Relaxed structures from a DFT study of Ge on Ta's site in Ta2O5 (C2/c)

They can include metastable forms and reference structures, such as a clean host or a free molecule. Learned potentials proposed many of the starting structures, and made any amorphous part.

A periodic cell (GeO50Ta19, charge -1), relaxed in r2SCAN:
70
Lattice="6.4114 -7.3006 0.0282 -7.7548 -2.4335 5.341 -5.068 -7.3006 -5.3974" pbc="T T T"
Ta -0.627 -13.447 -4.126
O -5.285 -6.758 -4.04
Ta -3.627 -11.026 -3.939
Ge -3.547 -6.082 -3.889
O -1.75 -14.955 -3.395
O -1.804 -10.073 -3.377
O 2.155 -11.926 -2.851
O -4.313 -9.492 -2.833
O -0.758 -12.446 -2.567
O -7.175 -10.012 -2.585
O -0.767 -7.558 -2.546
O -3.292 -6.925 -2.095
O -3.29 -11.855 -2.01
O 3.121 -9.386 -1.998
Ta -1.473 -10.978 -1.457
Ta -7.845 -8.503 -1.472
Ta -1.438 -6.048 -1.454
O -6.085 -12.66 -1.362
O 0.318 -10.266 -1.374
O -6.072 -7.793 -1.381
O 0.341 -5.353 -1.351
Ta 2.098 -10.96 -1.303
Ta -4.283 -8.476 -1.314
Ta -4.352 -13.488 -1.189
Ta 2.123 -6.054 -1.223
O -2.43 -14.257 -0.694
O -8.879 -11.811 -0.713
O -2.463 -9.383 -0.709
O 3.977 -6.95 -0.661
O -2.46 -4.516 -0.708
O -4.971 -9.973 -0.159
O -4.972 -5.131 -0.159
O -4.952 -14.905 -0.11
O 1.45 -7.569 -0.136
O 1.445 -2.693 -0.092
O -7.854 -14.329 0.1
O -1.455 -11.901 0.144
O -7.849 -9.458 0.102
O -1.472 -7.026 0.103
O -1.446 -2.158 0.131
O -3.96 -12.504 0.679
O -10.389 -10.03 0.657
O -3.96 -7.625 0.659
O 2.467 -5.219 0.689
O -3.956 -2.781 0.652
Ta -8.577 -10.941 1.222
Ta -2.121 -8.538 1.238
Ta -8.536 -6.116 1.214
Ta -2.127 -3.665 1.238
O -6.777 -11.643 1.304
O -0.336 -9.218 1.326
O -6.754 -6.804 1.319
O -0.352 -4.384 1.32
Ta -5.001 -10.955 1.391
Ta 1.453 -8.528 1.441
Ta -4.984 -6.081 1.418
O -9.559 -7.663 1.94
O -3.129 -10.075 1.98
O -3.139 -5.203 1.99
O -5.622 -9.464 2.545
O 0.781 -7.052 2.563
O -5.645 -4.602 2.569
O -2.121 -7.549 2.797
O -8.534 -5.153 2.791
O -4.616 -2.098 3.348
O -4.624 -6.953 3.353
Ta -2.803 -10.948 3.918
Ta -2.789 -6.048 3.938
O -1.032 -10.224 4.002
Ta -5.675 -3.604 4.145

A periodic cell (GeO50Ta19, charge +1), relaxed in r2SCAN:
70
Lattice="6.4114 -7.3006 0.0282 -7.7548 -2.4335 5.341 -5.068 -7.3006 -5.3974" pbc="T T T"
Ta -0.707 -13.428 -4.14
Ta -3.62 -11.008 -3.953
O -5.358 -6.778 -4.021
Ge -3.635 -6.302 -3.996
O -1.78 -14.958 -3.378
O -1.787 -10.06 -3.374
O 2.793 -11.876 -2.952
O -4.318 -9.501 -2.847
O -0.817 -7.429 -2.659
O -0.759 -12.47 -2.554
O -7.182 -10.01 -2.557
O -3.321 -6.957 -2.133
O -3.242 -11.854 -1.995
O 3.121 -9.38 -1.985
Ta -1.485 -10.944 -1.538
O 0.411 -10.367 -1.502
Ta -7.846 -8.482 -1.483
O -6.079 -7.791 -1.377
Ta -1.475 -6.094 -1.385
O -6.099 -12.675 -1.343
Ta -4.305 -8.505 -1.308
O 0.296 -5.365 -1.349
Ta 2.082 -6.049 -1.227
Ta -4.38 -13.49 -1.132
Ta 2.175 -10.88 -1.101
O -8.885 -11.81 -0.724
O -2.441 -9.379 -0.724
O 3.95 -6.96 -0.664
O -2.441 -14.254 -0.619
O -2.44 -4.534 -0.625
O -4.971 -9.989 -0.16
O -4.947 -5.194 -0.232
O -4.972 -14.956 -0.115
O 1.431 -7.571 -0.135
O 1.45 -2.723 -0.123
O -7.87 -14.325 0.111
O -7.844 -9.461 0.086
O -1.452 -7.06 0.143
O -1.368 -11.769 0.177
O -1.463 -2.176 0.166
O -3.941 -12.465 0.641
O -10.4 -10.08 0.615
O -3.985 -2.792 0.624
O -3.953 -7.651 0.651
O 2.466 -5.226 0.691
Ta -8.467 -5.9 1.131
Ta -8.529 -10.937 1.165
O -6.769 -11.669 1.324
O -0.341 -9.241 1.337
Ta -2.134 -8.582 1.261
O -6.784 -6.803 1.303
Ta -2.065 -3.698 1.291
Ta -5.007 -10.929 1.419
Ta -4.984 -6.119 1.387
O -0.325 -4.426 1.37
Ta 1.401 -8.459 1.488
O -3.143 -10.092 2
O -3.154 -5.21 1.987
O -9.916 -7.418 2.122
O -5.655 -9.452 2.531
O -5.657 -4.61 2.493
O 0.759 -7.017 2.574
O -2.129 -7.57 2.806
O -8.536 -5.134 2.805
O -4.646 -6.959 3.337
O -4.629 -2.102 3.332
Ta -2.804 -6.077 3.925
Ta -2.795 -10.944 3.962
O -1.022 -10.237 4.026
Ta -5.664 -3.645 4.073

A periodic cell (GeO50Ta19, atomic moments summing to 0.9 μB), relaxed in r2SCAN:
70
Lattice="6.4114 -7.3006 0.0282 -7.7548 -2.4335 5.341 -5.068 -7.3006 -5.3974" pbc="T T T"
Ta -0.625 -13.443 -4.128
O -5.276 -6.748 -4.037
Ta -3.633 -11.018 -3.939
Ge -3.564 -6.059 -3.826
O -1.75 -14.953 -3.387
O -1.803 -10.06 -3.373
O 2.14 -11.917 -2.846
O -4.319 -9.492 -2.83
O -0.765 -12.437 -2.573
O -7.166 -10.021 -2.584
O -0.763 -7.551 -2.561
O -3.294 -6.93 -2.104
O -3.296 -11.848 -2.021
O 3.125 -9.388 -1.994
Ta -1.459 -10.971 -1.454
Ta -7.835 -8.517 -1.501
Ta -1.428 -6.051 -1.45
O 0.321 -10.252 -1.365
O -6.077 -7.795 -1.373
O 0.344 -5.345 -1.352
O -6.08 -12.691 -1.342
Ta 2.102 -10.951 -1.291
Ta -4.282 -8.487 -1.305
Ta -4.322 -13.434 -1.215
Ta 2.123 -6.053 -1.223
O -2.464 -14.284 -0.689
O -8.885 -11.808 -0.709
O -2.467 -9.389 -0.708
O 3.977 -6.948 -0.652
O -2.46 -4.522 -0.707
O -4.981 -9.981 -0.161
O -4.974 -5.131 -0.165
O -4.928 -14.916 -0.082
O 1.446 -7.56 -0.131
O 1.454 -2.638 -0.071
O -7.856 -14.329 0.101
O -1.461 -11.923 0.13
O -7.892 -9.467 0.093
O -1.466 -7.036 0.101
O -1.442 -2.159 0.135
O -3.958 -12.509 0.672
O -10.406 -9.978 0.654
O -3.958 -7.631 0.653
O 2.457 -5.202 0.685
O -3.953 -2.781 0.651
Ta -8.53 -10.968 1.224
Ta -2.115 -8.538 1.238
Ta -8.536 -6.119 1.226
Ta -2.126 -3.673 1.229
O -6.757 -11.658 1.314
O -0.333 -9.226 1.325
O -6.758 -6.815 1.31
O -0.348 -4.388 1.317
Ta -4.978 -10.944 1.4
Ta 1.453 -8.533 1.433
Ta -4.982 -6.098 1.4
O -9.576 -7.664 1.949
O -3.128 -10.077 1.98
O -3.144 -5.202 1.99
O -5.626 -9.466 2.545
O -5.661 -4.614 2.544
O 0.778 -7.065 2.584
O -2.121 -7.548 2.797
O -8.532 -5.152 2.794
O -4.627 -6.951 3.349
O -4.614 -2.107 3.335
Ta -2.8 -10.945 3.925
Ta -2.808 -6.06 3.93
O -1.029 -10.219 3.992
Ta -5.675 -3.614 4.093

A periodic cell (GeO50Ta19, charge -3), relaxed in r2SCAN:
70
Lattice="6.4114 -7.3006 0.0282 -7.7548 -2.4335 5.341 -5.068 -7.3006 -5.3974" pbc="T T T"
Ta -0.735 -13.421 -4.125
O -5.521 -6.919 -4.105
Ge -3.741 -6.04 -3.997
Ta -3.631 -10.992 -3.929
O -1.801 -14.952 -3.358
O -1.767 -10.1 -3.393
O 2 -11.762 -2.878
O -4.272 -9.446 -2.845
O -7.168 -9.992 -2.578
O -0.749 -12.458 -2.519
O -0.779 -7.587 -2.541
O -3.272 -11.81 -2.024
O 3.146 -9.38 -1.969
O -3.256 -6.976 -1.773
Ta -7.846 -8.496 -1.457
O -6.077 -12.578 -1.409
Ta -1.449 -10.983 -1.442
Ta -1.49 -6.081 -1.446
Ta 2.097 -10.951 -1.285
O 0.316 -10.219 -1.306
Ta -4.284 -8.495 -1.256
O -6.073 -7.791 -1.344
O 0.336 -5.389 -1.29
Ta -4.362 -13.457 -1.213
Ta 2.096 -6.054 -1.23
O -8.817 -11.865 -0.786
O -2.46 -14.27 -0.662
O -2.449 -9.405 -0.673
O 3.946 -6.944 -0.675
O -2.461 -4.507 -0.679
O -5.129 -14.86 -0.321
O -4.946 -5.152 -0.164
O -4.955 -10.015 -0.138
O 1.465 -7.603 -0.143
O 1.441 -2.753 -0.142
O -7.863 -14.317 0.124
O -7.808 -9.463 0.106
O -1.441 -2.173 0.126
O -1.418 -11.889 0.152
O -1.401 -7.027 0.192
O -10.251 -10.234 0.529
O -3.952 -12.53 0.685
O -3.958 -7.679 0.731
O 2.418 -5.221 0.687
O -3.947 -2.773 0.713
Ta -8.569 -10.961 1.21
Ta -2.095 -8.531 1.231
Ta -2.132 -3.663 1.247
O -6.742 -11.672 1.284
O -6.733 -6.806 1.318
Ta -8.528 -6.108 1.251
O -0.347 -4.359 1.345
Ta -4.988 -10.979 1.431
O -0.324 -9.26 1.371
Ta -4.97 -6.094 1.427
Ta 1.443 -8.522 1.458
O -3.129 -10.073 2.008
O -3.095 -5.233 1.977
O -9.386 -7.568 2.105
O -5.658 -9.479 2.537
O 0.793 -6.999 2.518
O -5.595 -4.622 2.532
O -2.101 -7.593 2.827
O -8.488 -5.072 2.787
O -4.615 -6.973 3.357
O -4.613 -2.091 3.357
Ta -2.767 -10.909 3.94
Ta -2.735 -6.08 3.934
O -0.988 -10.227 4.031
Ta -5.627 -3.639 4.151

A periodic cell (GeO120Ta47, charge -1), relaxed in r2SCAN:
168
Lattice="-12.8228 0 -0.0563 -3.7247 7.3006 -10.7666 -3.7247 -7.3006 -10.7666" pbc="T T T"
O -17.828 -0.299 -20.875
O -7.667 0.542 -20.171
O -10.547 -0.354 -19.547
O -13.08 0.264 -18.988
O -15.966 -0.275 -18.724
O -18.498 0.366 -18.285
O -12.075 -2.093 -18.179
Ta -10.239 -1.193 -17.606
Ta -16.644 1.241 -17.643
O -8.462 -0.492 -17.51
O -14.872 1.939 -17.531
Ta -6.678 -1.173 -17.445
Ta -13.095 1.221 -17.412
O -17.669 -2.08 -16.906
O -17.663 2.776 -16.889
O -11.255 0.339 -16.844
O -7.344 -2.69 -16.306
O -13.759 -0.277 -16.287
O -7.353 2.152 -16.303
O -16.678 0.265 -16.079
O -10.24 -2.17 -16.038
O -10.239 2.688 -16.021
O -12.748 -2.795 -15.497
O -6.345 -0.343 -15.486
O -12.757 2.093 -15.474
Ta -17.327 -1.239 -14.952
Ta -10.902 -3.674 -14.919
O -15.556 -1.949 -14.856
Ta -10.923 1.195 -14.893
Ta -17.334 3.627 -14.947
O -9.125 -4.38 -14.838
O -9.142 0.491 -14.811
O -15.551 2.929 -14.84
Ta -7.351 -3.664 -14.746
Ta -13.772 -1.273 -14.717
Ta -7.364 1.194 -14.733
Ta -13.783 3.652 -14.727
O -5.515 -2.78 -14.157
O -11.934 -0.356 -14.162
O -11.925 4.519 -14.161
O -5.523 2.08 -14.148
O -14.434 -4.631 -13.623
O -8.029 -2.175 -13.616
O -14.445 0.253 -13.627
O -8.029 2.699 -13.61
O -14.427 5.144 -13.596
O -17.321 -5.138 -13.383
O -17.329 -0.271 -13.384
O -17.325 4.586 -13.372
O -10.903 -2.721 -13.346
O -10.919 2.166 -13.328
O -7.003 -4.525 -12.794
O -13.428 -2.131 -12.795
O -7.02 0.334 -12.783
O -13.426 2.777 -12.794
O -7.009 5.203 -12.781
Ta -11.556 -6.07 -12.236
Ta -5.168 -3.634 -12.202
O -16.217 -2.943 -12.157
Ta -11.624 -1.244 -12.221
Ta -5.179 1.224 -12.203
O -16.223 1.928 -12.161
Ta -11.59 3.679 -12.215
Ta -5.169 6.09 -12.205
O -9.778 -5.367 -12.141
O -9.828 -0.528 -12.136
Ta -14.444 1.225 -12.065
O -9.808 4.372 -12.127
Ta -7.999 -6.063 -12.027
Ta -14.484 -3.767 -11.976
Ta -8.051 -1.212 -12.044
Ta -8.032 3.666 -12.04
Ta -14.451 6.151 -12.026
O -12.556 -4.532 -11.483
O -6.189 -2.094 -11.465
O -12.604 0.334 -11.482
O -6.19 2.773 -11.463
O -12.606 5.221 -11.473
O -15.079 -5.181 -10.898
O -8.692 -2.719 -10.921
O -15.111 -0.276 -10.949
O -8.698 2.155 -10.928
O -15.112 4.61 -10.944
O -8.679 7.029 -10.924
O -11.559 -7.029 -10.665
O -11.587 2.701 -10.653
O -5.165 -4.602 -10.636
O -11.582 -2.183 -10.639
O -5.177 0.257 -10.636
O -5.168 5.13 -10.631
O -7.658 -5.222 -10.1
O -14.082 -2.787 -10.11
O -7.687 -0.357 -10.099
O -14.096 2.082 -10.122
O -7.684 4.515 -10.094
Ta -5.695 -6.146 -9.514
Ta -12.247 -3.701 -9.539
Ta -5.844 -1.254 -9.521
O -10.477 0.486 -9.45
Ta -12.253 1.188 -9.546
Ta -5.844 3.628 -9.514
O -10.484 5.394 -9.454
Ta -12.283 6.098 -9.545
O -10.467 -4.394 -9.443
Ta -8.676 -3.713 -9.364
O -4.064 -1.95 -9.425
Ta -15.108 -1.252 -9.386
Ta -8.7 1.188 -9.359
O -4.066 2.921 -9.429
Ta -15.112 3.628 -9.39
Ta -8.699 6.073 -9.353
Ge -15.023 -6.089 -9.312
O -13.277 -5.246 -8.818
O -6.851 -2.795 -8.778
O -13.266 -0.356 -8.805
O -6.858 2.078 -8.783
O -13.275 4.525 -8.805
O -2.901 -4.633 -8.245
O -9.354 -2.191 -8.236
O -2.952 0.258 -8.215
O -9.367 2.695 -8.245
O -2.971 5.125 -8.217
O -5.825 -5.152 -7.951
O -12.258 -2.73 -7.967
O -5.844 -0.277 -7.957
O -12.258 2.162 -7.979
O -5.842 4.586 -7.942
O -8.35 -4.542 -7.403
O -14.762 -2.096 -7.444
O -8.351 0.336 -7.417
O -14.765 2.776 -7.444
Ta -12.918 -1.216 -6.864
Ta -12.924 3.67 -6.867
Ta -6.498 -3.669 -6.839
O -4.726 -2.955 -6.76
O -11.141 -0.514 -6.775
Ta -6.51 1.225 -6.836
O -11.146 4.368 -6.77
Ta -2.948 -3.677 -6.698
Ta -9.359 -1.22 -6.677
O -4.733 1.931 -6.747
Ta -9.37 3.662 -6.674
Ta -2.955 1.227 -6.65
O -7.521 -2.106 -6.094
O -13.937 0.338 -6.126
O -7.526 2.771 -6.102
O -10.034 2.159 -5.561
O -10.043 -2.702 -5.54
O -3.628 -0.272 -5.532
O -12.926 -2.17 -5.287
O -6.508 0.259 -5.269
O -12.93 2.701 -5.298
O -2.614 -2.789 -4.707
O -9.017 -0.352 -4.728
O -2.611 2.083 -4.708
Ta -7.186 -1.246 -4.153
Ta -13.593 1.191 -4.182
O -5.404 -1.948 -4.06
O -11.816 0.487 -4.094
Ta -3.627 -1.247 -3.968
Ta -10.041 1.199 -3.982
O -1.782 -0.357 -3.386
O -8.189 2.08 -3.416
O -4.273 0.253 -2.828
O -7.168 -0.277 -2.585
O -9.675 0.342 -2.047
O -12.502 -0.483 -1.416
O -2.429 0.341 -0.683

A periodic cell (GeO120Ta47, charge +1), relaxed in r2SCAN:
168
Lattice="-12.8228 0 -0.0563 -3.7247 7.3006 -10.7666 -3.7247 -7.3006 -10.7666" pbc="T T T"
O -17.844 -0.339 -20.908
O -7.741 0.53 -20.142
O -10.577 -0.356 -19.552
O -13.091 0.268 -18.997
O -16.015 -0.138 -18.835
O -18.525 0.345 -18.323
O -12.08 -2.086 -18.18
Ta -10.246 -1.202 -17.6
Ta -16.661 1.206 -17.578
O -8.47 -0.502 -17.509
O -14.898 1.93 -17.533
Ta -6.695 -1.202 -17.441
Ta -13.113 1.209 -17.417
O -17.672 -2.074 -16.905
O -11.254 0.35 -16.855
O -17.623 2.777 -16.814
O -7.307 2.116 -16.382
O -7.352 -2.701 -16.301
O -13.761 -0.269 -16.285
O -10.244 -2.16 -16.023
O -16.646 0.243 -16.046
O -10.21 2.718 -16.033
O -12.752 -2.784 -15.495
O -6.331 -0.34 -15.493
O -12.728 2.099 -15.496
Ta -10.914 -3.663 -14.918
O -15.572 -1.968 -14.854
Ta -17.356 -1.272 -14.93
Ta -10.894 1.22 -14.929
Ta -17.235 3.615 -14.91
O -9.142 -4.385 -14.833
O -9.118 0.509 -14.842
Ta -7.343 1.208 -14.754
O -15.495 2.904 -14.816
Ta -13.72 3.66 -14.752
Ta -7.376 -3.672 -14.735
Ta -13.807 -1.285 -14.717
O -11.919 -0.338 -14.173
O -5.505 2.1 -14.16
O -11.915 4.534 -14.175
O -5.525 -2.794 -14.145
O -8.008 2.722 -13.655
O -14.434 5.149 -13.651
O -14.425 -4.625 -13.611
O -8.028 -2.172 -13.613
O -14.436 0.256 -13.633
O -17.332 -5.137 -13.367
O -17.338 -0.278 -13.382
O -10.905 2.176 -13.351
O -17.314 4.605 -13.36
O -10.9 -2.718 -13.332
O -7.018 -4.521 -12.779
O -13.409 -2.115 -12.807
O -7.02 0.347 -12.81
O -13.408 2.792 -12.808
O -7.007 5.218 -12.803
Ta -11.622 -1.165 -12.323
Ta -11.573 -6.063 -12.239
Ta -5.177 -3.634 -12.186
O -9.822 -0.501 -12.176
Ta -5.178 1.232 -12.209
O -16.226 1.945 -12.186
Ta -11.572 3.676 -12.225
Ta -5.173 6.107 -12.203
O -9.801 -5.342 -12.126
O -16.222 -2.952 -12.14
Ta -14.444 1.254 -12.083
Ta -8.023 3.662 -12.061
O -9.795 4.381 -12.144
Ta -14.454 6.123 -12.081
Ta -8.031 -6.036 -12.004
Ta -14.501 -3.784 -11.951
Ta -8.048 -1.196 -12.048
O -6.194 -2.086 -11.469
O -12.602 0.36 -11.499
O -6.188 2.783 -11.476
O -12.599 5.23 -11.481
O -12.567 -4.521 -11.41
O -15.118 -0.236 -10.954
O -8.694 2.162 -10.953
O -15.104 4.601 -10.973
O -15.098 -5.228 -10.896
O -8.704 -2.701 -10.917
O -8.7 7.034 -10.929
O -11.571 -7.036 -10.681
O -11.573 2.715 -10.659
O -5.178 -4.594 -10.613
O -11.519 -2.046 -10.625
O -5.176 0.269 -10.641
O -5.175 5.149 -10.63
O -14.073 -2.729 -10.152
O -7.684 -5.216 -10.096
O -7.686 -0.344 -10.11
O -14.087 2.098 -10.134
O -7.686 4.523 -10.112
Ta -12.19 -3.466 -9.632
Ta -12.25 1.203 -9.551
Ta -12.254 6.069 -9.575
Ta -5.78 -6.131 -9.522
Ta -5.842 -1.237 -9.527
O -10.473 0.503 -9.454
Ta -5.841 3.638 -9.523
Ge -15.115 -6.302 -9.409
O -10.506 -4.364 -9.436
Ta -8.705 -3.681 -9.354
O -4.058 -1.938 -9.433
Ta -15.121 -1.198 -9.39
Ta -8.699 1.207 -9.371
O -4.064 2.929 -9.443
Ta -15.113 3.635 -9.404
O -10.485 5.379 -9.431
Ta -8.69 6.068 -9.359
O -6.858 -2.789 -8.788
O -13.264 -0.333 -8.798
O -6.856 2.089 -8.792
O -13.272 4.546 -8.802
O -13.629 -4.975 -8.633
O -15.071 -4.589 -8.396
O -9.365 2.709 -8.253
O -9.361 -2.167 -8.241
O -2.959 0.284 -8.217
O -2.98 5.129 -8.233
O -5.842 -5.162 -7.952
O -12.251 -2.674 -7.963
O -5.843 -0.271 -7.956
O -12.255 2.177 -7.983
O -5.85 4.59 -7.946
O -8.34 -4.529 -7.401
O -14.757 -2.07 -7.44
O -8.346 0.352 -7.425
O -14.766 2.789 -7.449
Ta -6.51 -3.658 -6.861
O -4.64 -3.055 -6.872
Ta -12.922 3.676 -6.868
Ta -12.902 -1.174 -6.845
O -11.128 -0.485 -6.756
Ta -6.509 1.245 -6.847
O -11.15 4.389 -6.772
Ta -9.348 -1.192 -6.679
O -4.732 1.949 -6.749
Ta -9.375 3.668 -6.679
Ta -2.956 1.256 -6.645
Ta -2.865 -3.567 -6.506
O -7.498 -2.091 -6.111
O -13.937 0.356 -6.122
O -7.531 2.78 -6.1
O -10.021 -2.7 -5.566
O -10.042 2.17 -5.562
O -3.622 -0.264 -5.535
O -12.932 -2.164 -5.279
O -6.504 0.279 -5.275
O -12.933 2.716 -5.29
O -2.626 -2.786 -4.752
O -9.008 -0.342 -4.731
O -2.619 2.089 -4.702
Ta -7.174 -1.213 -4.161
Ta -13.591 1.213 -4.175
O -5.396 -1.937 -4.085
O -11.82 0.495 -4.088
Ta -10.047 1.213 -3.986
Ta -3.659 -1.158 -3.925
O -1.79 -0.345 -3.387
O -8.199 2.091 -3.4
O -4.318 0.297 -2.843
O -7.157 -0.258 -2.584
O -9.675 0.341 -2.05
O -12.498 -0.477 -1.407
O -2.459 0.352 -0.692

A periodic cell (GeO120Ta47, atomic moments summing to 0.8 μB), relaxed in r2SCAN:
168
Lattice="-12.8228 0 -0.0563 -3.7247 7.3006 -10.7666 -3.7247 -7.3006 -10.7666" pbc="T T T"
O -17.835 -0.276 -20.873
O -7.656 0.537 -20.166
O -10.544 -0.358 -19.549
O -13.067 0.283 -19.007
O -15.964 -0.267 -18.723
O -18.491 0.36 -18.256
O -12.073 -2.084 -18.177
Ta -10.235 -1.193 -17.604
Ta -16.614 1.244 -17.626
O -8.458 -0.49 -17.508
O -14.855 1.962 -17.539
Ta -6.682 -1.194 -17.424
Ta -13.071 1.252 -17.437
O -17.666 -2.081 -16.896
O -11.254 0.348 -16.855
O -17.656 2.778 -16.896
O -7.348 -2.698 -16.3
O -13.771 -0.258 -16.336
O -7.344 2.154 -16.314
O -16.66 0.269 -16.065
O -10.235 -2.162 -16.03
O -10.231 2.7 -16.036
O -12.747 -2.772 -15.496
O -6.337 -0.343 -15.478
O -12.75 2.101 -15.488
Ta -17.332 3.635 -14.951
Ta -10.901 -3.664 -14.922
Ta -17.321 -1.237 -14.944
Ta -10.911 1.218 -14.904
O -15.549 2.933 -14.852
O -9.126 -4.371 -14.824
O -15.54 -1.933 -14.845
Ta -13.764 -1.22 -14.774
O -9.135 0.502 -14.815
Ta -7.348 -3.669 -14.736
Ta -7.356 1.203 -14.736
Ta -13.782 3.654 -14.732
O -11.924 -0.346 -14.168
O -5.515 2.083 -14.152
O -11.923 4.525 -14.165
O -5.502 -2.785 -14.146
O -14.432 -4.611 -13.626
O -8.014 -2.168 -13.614
O -14.427 0.268 -13.64
O -8.022 2.704 -13.613
O -14.43 5.143 -13.6
O -17.317 -5.145 -13.377
O -17.32 -0.273 -13.375
O -17.322 4.585 -13.371
O -10.914 -2.702 -13.347
O -10.913 2.177 -13.335
O -6.996 -4.524 -12.784
O -13.427 -2.092 -12.815
O -7.005 0.343 -12.786
O -13.421 2.782 -12.8
O -7.008 5.207 -12.784
Ta -11.547 -6.103 -12.259
Ta -5.176 -3.653 -12.198
Ta -11.562 -1.195 -12.229
Ta -5.172 1.235 -12.203
O -16.213 1.934 -12.167
Ta -11.59 3.688 -12.218
Ta -5.173 6.086 -12.209
O -9.791 -5.362 -12.143
Ta -14.389 -3.612 -12.079
O -16.195 -3.003 -12.108
O -9.794 -0.494 -12.127
Ta -14.439 1.232 -12.067
O -9.806 4.376 -12.128
Ta -8.007 -6.071 -12.022
Ta -8.017 -1.205 -12.042
Ta -8.031 3.666 -12.04
Ta -14.459 6.148 -12.033
O -12.665 -4.584 -11.472
O -6.172 -2.095 -11.464
O -12.587 0.34 -11.488
O -6.184 2.778 -11.463
O -12.606 5.231 -11.468
O -15.095 -0.28 -10.96
O -15.061 -5.255 -10.912
O -8.687 -2.705 -10.934
O -8.692 2.161 -10.927
O -15.11 4.618 -10.941
O -8.685 7.027 -10.928
O -11.563 -7.029 -10.667
O -11.604 -2.21 -10.686
O -11.585 2.706 -10.657
O -5.151 -4.613 -10.627
O -5.169 0.264 -10.636
O -5.167 5.137 -10.627
O -7.664 -5.214 -10.108
O -14.095 -2.801 -10.123
O -7.675 -0.35 -10.1
O -14.092 2.084 -10.128
O -7.679 4.52 -10.094
Ta -5.689 -6.159 -9.516
O -10.473 -4.379 -9.464
Ta -12.259 -3.699 -9.531
Ta -5.835 -1.239 -9.516
O -10.472 0.491 -9.453
Ta -12.246 1.197 -9.546
Ta -5.839 3.633 -9.513
Ta -12.264 6.094 -9.542
Ta -8.676 -3.704 -9.38
O -4.058 -1.943 -9.425
Ta -15.105 -1.244 -9.385
Ta -8.693 1.193 -9.357
O -4.061 2.926 -9.429
Ta -15.107 3.631 -9.387
O -10.478 5.393 -9.443
Ta -8.689 6.073 -9.351
Ge -15.009 -6.144 -9.222
O -13.278 -5.252 -8.804
O -6.85 -2.786 -8.787
O -13.259 -0.355 -8.811
O -6.855 2.083 -8.779
O -13.271 4.532 -8.804
O -2.898 -4.636 -8.267
O -9.358 -2.18 -8.249
O -2.947 0.263 -8.219
O -9.363 2.7 -8.243
O -2.965 5.13 -8.212
O -5.826 -5.152 -7.958
O -12.255 -2.725 -7.973
O -12.256 2.166 -7.978
O -5.838 -0.272 -7.947
O -5.84 4.587 -7.938
O -14.756 -2.098 -7.455
O -8.342 -4.518 -7.42
O -8.347 0.342 -7.416
O -14.763 2.78 -7.443
Ta -6.48 -3.658 -6.858
Ta -12.917 -1.201 -6.865
Ta -12.921 3.672 -6.864
O -4.711 -2.95 -6.774
O -11.14 -0.508 -6.78
Ta -6.509 1.233 -6.834
O -11.144 4.375 -6.767
Ta -2.934 -3.68 -6.708
Ta -9.359 -1.22 -6.689
Ta -2.956 1.233 -6.65
O -4.732 1.938 -6.746
Ta -9.369 3.667 -6.675
O -7.516 -2.097 -6.096
O -13.936 0.342 -6.128
O -7.525 2.78 -6.093
O -10.033 2.172 -5.553
O -10.037 -2.694 -5.544
O -3.627 -0.266 -5.533
O -12.922 -2.164 -5.293
O -6.507 0.268 -5.263
O -12.927 2.704 -5.295
O -2.611 -2.786 -4.715
O -9.014 -0.344 -4.732
O -2.609 2.085 -4.705
Ta -7.178 -1.255 -4.175
Ta -13.589 1.193 -4.182
O -5.401 -1.946 -4.065
O -11.811 0.491 -4.096
Ta -3.621 -1.244 -3.973
Ta -10.035 1.188 -3.991
O -1.781 -0.355 -3.389
O -8.193 2.091 -3.405
O -4.272 0.257 -2.828
O -7.175 -0.285 -2.586
O -9.688 0.344 -2.058
O -12.506 -0.483 -1.42
O -2.433 0.345 -0.677
